Relaxed structures from a DFT study of CF4 adsorbed on bare monoclinic HfO2(-111)

They can include metastable forms and reference structures, such as a clean host or a free molecule. Learned potentials proposed many of the starting structures, and made any amorphous part.

A slab (CF4Hf36O72), relaxed in r2SCAN+rVV10 with the first 36 atoms held:
113
Lattice="11.8704 0 0 -4.9449 11.0328 0 0 0 26" pbc="T T F"
O 7.925 3.174 5
O 2.319 6.852 5
O -3.286 10.529 5
O 10.59 0.415 5.448
O 4.985 4.093 5.448
O -0.62 7.771 5.448
O 4.385 0.5 5.553
O -1.22 4.177 5.553
O 5.045 7.855 5.553
O 8.164 0.628 5.949
Hf 9.442 2.306 5.904
O 2.559 4.306 5.949
Hf 3.837 5.984 5.904
O -3.046 7.983 5.949
Hf -1.768 9.662 5.904
O 1.771 1.988 6.135
O 8.036 5.665 6.135
O 2.431 9.343 6.135
Hf 3.791 2.556 6.16
Hf -1.815 6.234 6.16
Hf 4.451 9.911 6.16
Hf 6.25 0.095 6.445
Hf 0.579 0.316 6.425
Hf 0.645 3.773 6.445
Hf 6.844 3.994 6.425
Hf 6.91 7.45 6.445
Hf 1.239 7.671 6.425
O 5.826 2.099 6.943
O 0.221 5.776 6.943
O 6.486 9.454 6.943
O -0.571 2.208 7.154
O 5.695 5.886 7.154
O 0.089 9.564 7.154
O 8.513 3.061 7.492
O 2.908 6.738 7.492
O -2.697 10.416 7.492
O 3.737 2.893 8.131
O -1.868 6.573 8.131
O 4.397 10.251 8.13
O 6.637 0.182 8.497
O 1.032 3.86 8.496
O 7.296 7.537 8.497
O 0.225 0.263 8.735
O 6.491 3.94 8.733
O 0.885 7.618 8.733
Hf 5.487 2.023 9.032
Hf -0.119 5.701 9.032
Hf 6.145 9.38 9.036
O 4.214 0.431 9.197
O -1.393 4.109 9.189
O 4.874 7.784 9.195
Hf -0.288 2.24 9.273
Hf 5.979 5.918 9.273
Hf 0.374 9.595 9.274
Hf 8.539 3.541 9.499
Hf 2.934 7.217 9.5
Hf -2.671 10.892 9.501
O 9.645 1.672 9.584
O 4.037 5.348 9.576
O -1.565 9.025 9.578
Hf 8.374 0.076 9.744
Hf 2.767 3.756 9.741
Hf -2.839 7.433 9.742
O 1.762 1.838 10.042
O 8.027 5.518 10.042
O 2.422 9.194 10.042
O 7.221 1.919 10.278
O 1.615 5.596 10.278
O -3.987 9.273 10.277
O 4.516 2.884 10.645
O -1.091 6.558 10.646
O 5.165 10.23 10.645
O -0.253 2.748 11.276
O 6.004 6.397 11.282
O 0.404 10.079 11.281
O 8.822 3.577 11.619
O 3.218 7.246 11.618
O -2.377 10.924 11.621
O 8.033 0.005 11.837
O 2.429 3.682 11.831
O -3.18 7.362 11.832
Hf 1.411 1.786 12.335
Hf 7.608 2.011 12.328
Hf 7.675 5.466 12.349
Hf 2.003 5.684 12.33
Hf 2.071 9.14 12.347
Hf -3.603 9.364 12.331
O 0.208 0.123 12.555
Hf 4.462 3.223 12.615
O 6.481 3.795 12.64
Hf -1.142 6.903 12.616
O 0.877 7.47 12.63
Hf 5.118 10.584 12.623
O 5.695 1.477 12.835
O 6.353 8.834 12.829
Hf -1.188 3.476 12.868
O 0.094 5.154 12.851
Hf 5.074 7.153 12.867
Hf -0.527 10.829 12.869
O 9.468 1.613 13.221
O 3.867 5.282 13.227
O -1.73 8.954 13.22
O 3.265 1.685 13.327
O -2.337 5.365 13.327
O 3.925 9.032 13.326
O 0.32 2.582 13.771
O 6.594 6.288 13.775
O 0.99 9.957 13.775
F 5.828 10.704 15.138
F -4.037 9.848 15.194
C 6.66 9.901 15.825
F 6.141 8.7 15.907
F 6.836 10.412 17.02

A slab (CF4Hf36O72), relaxed in r2SCAN+rVV10 with the first 36 atoms held:
113
Lattice="11.8704 0 0 -4.9449 11.0328 0 0 0 26" pbc="T T F"
O 7.925 3.174 5
O 2.319 6.852 5
O -3.286 10.529 5
O 10.59 0.415 5.448
O 4.985 4.093 5.448
O -0.62 7.771 5.448
O 4.385 0.5 5.553
O -1.22 4.177 5.553
O 5.045 7.855 5.553
O 8.164 0.628 5.949
Hf 9.442 2.306 5.904
O 2.559 4.306 5.949
Hf 3.837 5.984 5.904
O -3.046 7.983 5.949
Hf -1.768 9.662 5.904
O 1.771 1.988 6.135
O 8.036 5.665 6.135
O 2.431 9.343 6.135
Hf 3.791 2.556 6.16
Hf -1.815 6.234 6.16
Hf 4.451 9.911 6.16
Hf 6.25 0.095 6.445
Hf 0.579 0.316 6.425
Hf 0.645 3.773 6.445
Hf 6.844 3.994 6.425
Hf 6.91 7.45 6.445
Hf 1.239 7.671 6.425
O 5.826 2.099 6.943
O 0.221 5.776 6.943
O 6.486 9.454 6.943
O -0.571 2.208 7.154
O 5.695 5.886 7.154
O 0.089 9.564 7.154
O 8.513 3.061 7.492
O 2.908 6.738 7.492
O -2.697 10.416 7.492
O 3.737 2.894 8.131
O -1.87 6.569 8.131
O 4.396 10.244 8.132
O 6.636 0.18 8.496
O 1.03 3.859 8.498
O 7.297 7.537 8.497
O 0.226 0.261 8.733
O 6.491 3.94 8.733
O 0.885 7.617 8.733
Hf 5.485 2.023 9.032
Hf -0.12 5.702 9.037
Hf 6.147 9.377 9.033
O 4.214 0.431 9.196
O -1.389 4.107 9.206
O 4.875 7.785 9.201
Hf -0.286 2.237 9.273
Hf 5.979 5.916 9.274
Hf 0.372 9.594 9.273
Hf 8.539 3.537 9.5
Hf 2.934 7.213 9.501
Hf -2.672 10.895 9.5
O 9.64 1.668 9.569
O 4.039 5.347 9.576
O -1.569 9.027 9.575
Hf 8.372 0.077 9.741
Hf 2.765 3.755 9.743
Hf -2.837 7.431 9.745
O 1.763 1.839 10.041
O 8.028 5.515 10.043
O 2.421 9.191 10.043
O 7.22 1.917 10.278
O 1.619 5.597 10.279
O -3.99 9.272 10.28
O 4.515 2.884 10.644
O -1.093 6.569 10.643
O 5.178 10.242 10.645
O -0.27 2.688 11.285
O 6.007 6.394 11.283
O 0.398 10.078 11.28
O 8.821 3.565 11.618
O 3.218 7.245 11.624
O -2.392 10.928 11.62
O 8.032 0 11.83
O 2.422 3.679 11.833
O -3.176 7.356 11.838
Hf 7.607 2.002 12.33
Hf 7.674 5.459 12.35
Hf 2.002 5.683 12.336
Hf 2.069 9.138 12.339
Hf -3.603 9.362 12.332
Hf 1.406 1.784 12.353
Hf 4.462 3.221 12.614
O 6.483 3.788 12.639
Hf -1.146 6.894 12.623
O 0.873 7.47 12.618
Hf 5.122 10.574 12.616
O 0.218 0.111 12.658
O 5.695 1.471 12.836
O 0.075 5.139 12.77
O 6.352 8.826 12.828
Hf -1.195 3.47 12.863
Hf 5.077 7.146 12.868
Hf -0.532 10.827 12.868
O 9.468 1.596 13.228
O 3.88 5.269 13.214
O -1.742 8.964 13.227
O 3.267 1.683 13.329
O -2.342 5.352 13.33
O 3.924 9.037 13.329
O 0.328 2.616 13.777
O 6.594 6.279 13.776
O 0.985 9.952 13.77
F 1.666 6.071 15.118
F -0.389 6.809 15.215
C 0.795 6.782 15.847
F 1.243 7.998 15.999
F 0.633 6.191 17.009

A slab (CF4Hf36O72), relaxed in r2SCAN+rVV10 with the first 36 atoms held:
113
Lattice="11.8704 0 0 -4.9449 11.0328 0 0 0 26" pbc="T T F"
O 7.925 3.174 5
O 2.319 6.852 5
O -3.286 10.529 5
O 10.59 0.415 5.448
O 4.985 4.093 5.448
O -0.62 7.771 5.448
O 4.385 0.5 5.553
O -1.22 4.177 5.553
O 5.045 7.855 5.553
O 8.164 0.628 5.949
Hf 9.442 2.306 5.904
O 2.559 4.306 5.949
Hf 3.837 5.984 5.904
O -3.046 7.983 5.949
Hf -1.768 9.662 5.904
O 1.771 1.988 6.135
O 8.036 5.665 6.135
O 2.431 9.343 6.135
Hf 3.791 2.556 6.16
Hf -1.815 6.234 6.16
Hf 4.451 9.911 6.16
Hf 6.25 0.095 6.445
Hf 0.579 0.316 6.425
Hf 0.645 3.773 6.445
Hf 6.844 3.994 6.425
Hf 6.91 7.45 6.445
Hf 1.239 7.671 6.425
O 5.826 2.099 6.943
O 0.221 5.776 6.943
O 6.486 9.454 6.943
O -0.571 2.208 7.154
O 5.695 5.886 7.154
O 0.089 9.564 7.154
O 8.513 3.061 7.492
O 2.908 6.738 7.492
O -2.697 10.416 7.492
O 3.738 2.894 8.13
O -1.869 6.572 8.132
O 4.397 10.247 8.131
O 6.637 0.181 8.496
O 1.03 3.86 8.497
O 7.299 7.536 8.498
O 0.225 0.262 8.734
O 6.491 3.941 8.734
O 0.885 7.618 8.734
Hf 5.486 2.023 9.032
Hf -0.122 5.703 9.036
Hf 6.147 9.377 9.032
O 4.213 0.431 9.194
O -1.392 4.107 9.197
O 4.875 7.785 9.196
Hf -0.287 2.24 9.273
Hf 5.979 5.918 9.274
Hf 0.373 9.595 9.274
Hf 8.539 3.538 9.5
Hf 2.934 7.216 9.5
Hf -2.671 10.896 9.499
O 9.642 1.669 9.575
O 4.039 5.348 9.578
O -1.567 9.027 9.581
Hf 8.371 0.076 9.741
Hf 2.766 3.755 9.74
Hf -2.834 7.43 9.749
O 1.761 1.841 10.037
O 8.027 5.516 10.046
O 2.421 9.193 10.043
O 7.219 1.916 10.278
O 1.618 5.596 10.276
O -3.989 9.272 10.278
O 4.515 2.882 10.645
O 5.176 10.238 10.645
O -1.091 6.558 10.651
O -0.261 2.717 11.281
O 6.005 6.4 11.283
O 0.402 10.085 11.28
O 8.821 3.564 11.617
O 3.223 7.248 11.62
O -2.392 10.934 11.616
O 8.032 0.003 11.832
O 2.426 3.681 11.83
O -3.174 7.359 11.843
Hf 1.408 1.787 12.347
Hf 7.607 2.005 12.329
Hf 7.674 5.461 12.347
Hf 2.003 5.684 12.326
Hf 2.067 9.14 12.346
Hf -3.605 9.367 12.326
O 0.214 0.116 12.638
Hf 4.462 3.223 12.615
O 6.481 3.792 12.635
Hf -1.142 6.897 12.635
O 0.877 7.47 12.611
Hf 5.12 10.577 12.615
O 5.695 1.476 12.84
O 0.09 5.151 12.833
O 6.354 8.831 12.838
Hf -1.192 3.471 12.868
Hf 5.076 7.151 12.871
Hf -0.533 10.831 12.867
O 9.47 1.602 13.227
O 3.866 5.279 13.225
O -1.745 8.979 13.22
O 3.266 1.686 13.327
O -2.343 5.346 13.322
O 3.925 9.04 13.328
O 0.326 2.604 13.774
O 6.594 6.28 13.776
O 0.978 9.95 13.775
F -0.691 7.069 15.142
F -2.757 7.507 15.659
C -1.514 7.616 16.074
F -1.187 8.875 16.243
F -1.348 6.947 17.195
